Relaxed surfaces of RbK3HfLu3NO7 (Pmn21)

Miller indices refer to the conventional cell with roughly a = 3.3 Å, b = 25.0 Å, c = 5.8 Å. A slab's termination, or an adsorbate's site, needn't be the most stable one. Unless it was free, the lattice is the bulk crystal's, which may come from another functional.

A (010) slab (2 Hf, 6 K, 6 Lu, 2 N, 14 O and 2 Rb atoms), relaxed in r2SCAN+rVV10:
32
Lattice="3.3334 0 0 0 5.7953 0 0 0 40.9645" pbc="T T F"
Rb 1.667 5.059 8.252
N 0 3.837 10.126
O 1.667 1.007 10.255
Hf 1.667 2.933 11.095
Lu 0 5.792 11.316
O 0 2.002 12.361
O 1.667 4.726 12.4
K 1.667 0.981 14.318
K 0 3.831 14.306
O 0 1.922 16.25
O 1.667 4.825 16.253
Lu 1.667 2.893 17.398
Lu 0 5.788 17.397
O 1.667 0.963 18.544
O 0 3.857 18.543
K 0 1.928 20.482
K 1.667 4.825 20.482
O 1.667 0.959 22.422
O 0 3.86 22.421
Lu 1.667 2.891 23.568
Lu 0 5.79 23.566
O 0 1.927 24.711
O 1.667 4.819 24.715
K 0 3.879 26.647
K 1.667 0.934 26.659
O 0 1.829 28.565
O 1.667 4.9 28.604
Lu 1.667 2.895 29.648
Hf 0 0.035 29.869
O 0 3.905 30.709
N 1.667 0.939 30.839
Rb 0 2.161 32.713

A (010) slab (4 Hf, 12 K, 12 Lu, 4 N, 28 O and 4 Rb atoms), relaxed in r2SCAN+rVV10 with the first 34 atoms held:
64
Lattice="3.3334 0 0 0 5.7953 0 0 0 66.0106" pbc="T T F"
K 0 1.945 20.483
K 1.667 4.843 20.482
O 1.667 0.978 22.416
O 0 3.877 22.415
Lu 0 0.012 23.569
Lu 1.667 2.909 23.57
O 0 1.943 24.723
O 1.667 4.838 24.724
K 1.667 0.962 26.652
K 0 3.879 26.662
O 0 1.87 28.582
O 1.667 4.884 28.58
Lu 1.667 2.9 29.729
Hf 0 0.07 29.799
N 1.667 0.897 30.799
O 0 3.962 30.796
Rb 0 1.93 33.015
Rb 1.667 4.828 32.996
O 1.667 1.065 35.215
N 0 3.795 35.211
Hf 1.667 2.967 36.212
Lu 0 0.003 36.281
O 0 1.986 37.43
O 1.667 4.767 37.428
K 1.667 0.982 39.348
K 0 3.86 39.359
O 0 1.94 41.287
O 1.667 4.84 41.288
Lu 0 0.012 42.44
Lu 1.667 2.909 42.442
O 1.667 0.979 43.595
O 0 3.876 43.595
K 0 1.945 45.529
K 1.667 4.843 45.528
Rb 1.667 5.059 8.252
N 0 3.837 10.126
O 1.667 1.007 10.255
Hf 1.667 2.933 11.095
Lu 0 5.792 11.316
O 0 2.002 12.361
O 1.667 4.726 12.4
K 1.667 0.982 14.318
K 0 3.832 14.306
O 0 1.922 16.25
O 1.667 4.825 16.253
Lu 1.667 2.893 17.398
Lu 0 5.788 17.397
O 1.667 0.963 18.544
O 0 3.857 18.543
O 1.667 0.959 47.468
O 0 3.86 47.467
Lu 1.667 2.891 48.614
Lu 0 5.79 48.613
O 0 1.927 49.758
O 1.667 4.819 49.761
K 1.667 0.934 51.705
K 0 3.879 51.693
O 0 1.829 53.611
O 1.667 4.9 53.65
Lu 1.667 2.895 54.694
Hf 0 0.035 54.915
O 0 3.905 55.755
N 1.667 0.94 55.885
Rb 0 2.161 57.759
